Relaxed crystal structures

CuCoF6 (I4/m), relaxed in r2SCAN+U:
{"group": "I4/m", "cell": {"a": 5.211, "c": 7.484}, "sites": [["Co", "2a", 0, 0, 0], ["Cu", "2b", 0, 0, 0.5], ["F", "4e", 0, 0, 0.2466], ["F", "8h", 0.3124, 0.1933, 0]]}

KCo2F6 (Imma), relaxed in r2SCAN+U:
{"group": "Imma", "cell": {"a": 7.178, "b": 7.283, "c": 10.311}, "sites": [["K", "4e", 0, 0.25, 0.5963], ["Co", "4a", 0, 0, 0], ["Co", "4c", 0.25, 0.25, 0.25], ["F", "4e", 0, 0.25, 0.9308], ["F", "4e", 0, 0.25, 0.3307], ["F", "16j", 0.194, 0.0491, 0.1196]]}

KCo2F6 (P21/m), relaxed in r2SCAN+U:
{"group": "P2_1/m", "cell": {"a": 5.585, "b": 5.598, "c": 7.908, "beta": 90.92}, "sites": [["K", "2e", 0.7501, 0.25, 0.0003], ["Co", "2e", 0.2551, 0.25, 0.2597], ["Co", "2e", 0.2429, 0.25, 0.7406], ["F", "2e", 0.2487, 0.25, 0.0119], ["F", "2e", 0.2549, 0.25, 0.4884], ["F", "4f", 0.5002, 0.0042, 0.2383], ["F", "4f", 0.0073, 0.0046, 0.2378]]}
